Relaxed crystal structures

K2NaTlF6 (Fm-3m), relaxed in HSE06:
{"group": "Fm-3m", "cell": {"a": 8.765}, "sites": [["K", "8c", 0.25, 0.25, 0.25], ["Na", "4a", 0, 0, 0], ["Tl", "4b", 0.5, 0.5, 0.5], ["F", "24e", 0.2551, 0, 0]]}

Cs2NaTlF6 (Fm-3m), relaxed in HSE06:
{"group": "Fm-3m", "cell": {"a": 9.079}, "sites": [["Cs", "8c", 0.25, 0.25, 0.25], ["Na", "4a", 0, 0, 0], ["Tl", "4b", 0.5, 0.5, 0.5], ["F", "24e", 0.2608, 0, 0]]}

Cs2KTlF6 (Fm-3m), relaxed in HSE06:
{"group": "Fm-3m", "cell": {"a": 9.475}, "sites": [["Cs", "8c", 0.25, 0.25, 0.25], ["K", "4a", 0, 0, 0], ["Tl", "4b", 0.5, 0.5, 0.5], ["F", "24e", 0.2717, 0, 0]]}

Cs2TlAlF6 (Fm-3m), relaxed in HSE06:
{"group": "Fm-3m", "cell": {"a": 9.136}, "sites": [["Cs", "8c", 0.25, 0.25, 0.25], ["Al", "4a", 0, 0, 0], ["Tl", "4b", 0.5, 0.5, 0.5], ["F", "24e", 0.1999, 0, 0]]}

CsTlCa2F6 (Fm-3m), relaxed in HSE06:
{"group": "Fm-3m", "cell": {"a": 9.031}, "sites": [["Ca", "8c", 0.25, 0.25, 0.25], ["Cs", "4a", 0, 0, 0], ["Tl", "4b", 0.5, 0.5, 0.5], ["F", "24d", 0, 0.25, 0.25]]}

Cs2TlYF6 (Fm-3m), relaxed in HSE06:
{"group": "Fm-3m", "cell": {"a": 9.744}, "sites": [["Cs", "8c", 0.25, 0.25, 0.25], ["Y", "4a", 0, 0, 0], ["Tl", "4b", 0.5, 0.5, 0.5], ["F", "24e", 0.2223, 0, 0]]}

KTlMg2F6 (Fm-3m), relaxed in HSE06:
{"group": "Fm-3m", "cell": {"a": 8.122}, "sites": [["Mg", "8c", 0.25, 0.25, 0.25], ["K", "4a", 0, 0, 0], ["Tl", "4b", 0.5, 0.5, 0.5], ["F", "24d", 0, 0.25, 0.25]]}

Rb2TlAlF6 (Fm-3m), relaxed in HSE06:
{"group": "Fm-3m", "cell": {"a": 8.969}, "sites": [["Rb", "8c", 0.25, 0.25, 0.25], ["Al", "4a", 0, 0, 0], ["Tl", "4b", 0.5, 0.5, 0.5], ["F", "24e", 0.2027, 0, 0]]}

Rb2TlAlF6 (F-43m), relaxed in HSE06:
{"group": "F-43m", "cell": {"a": 8.946}, "sites": [["Al", "4a", 0, 0, 0], ["Rb", "4b", 0.5, 0.5, 0.5], ["Rb", "4c", 0.25, 0.25, 0.25], ["Tl", "4d", 0.75, 0.75, 0.75], ["F", "24f", 0.2031, 0, 0]]}

Rb2TlScF6 (F-43m), relaxed in HSE06:
{"group": "F-43m", "cell": {"a": 9.326}, "sites": [["Sc", "4a", 0, 0, 0], ["Rb", "4b", 0.5, 0.5, 0.5], ["Rb", "4c", 0.25, 0.25, 0.25], ["Tl", "4d", 0.75, 0.75, 0.75], ["F", "24f", 0.2159, 0, 0]]}

Rb2KTlF6 (Fm-3m), relaxed in HSE06:
{"group": "Fm-3m", "cell": {"a": 9.349}, "sites": [["Rb", "8c", 0.25, 0.25, 0.25], ["K", "4a", 0, 0, 0], ["Tl", "4b", 0.5, 0.5, 0.5], ["F", "24e", 0.2697, 0, 0]]}

Rb2TlGaF6 (F-43m), relaxed in HSE06:
{"group": "F-43m", "cell": {"a": 9.09}, "sites": [["Ga", "4a", 0, 0, 0], ["Rb", "4b", 0.5, 0.5, 0.5], ["Rb", "4c", 0.25, 0.25, 0.25], ["Tl", "4d", 0.75, 0.75, 0.75], ["F", "24f", 0.209, 0, 0]]}
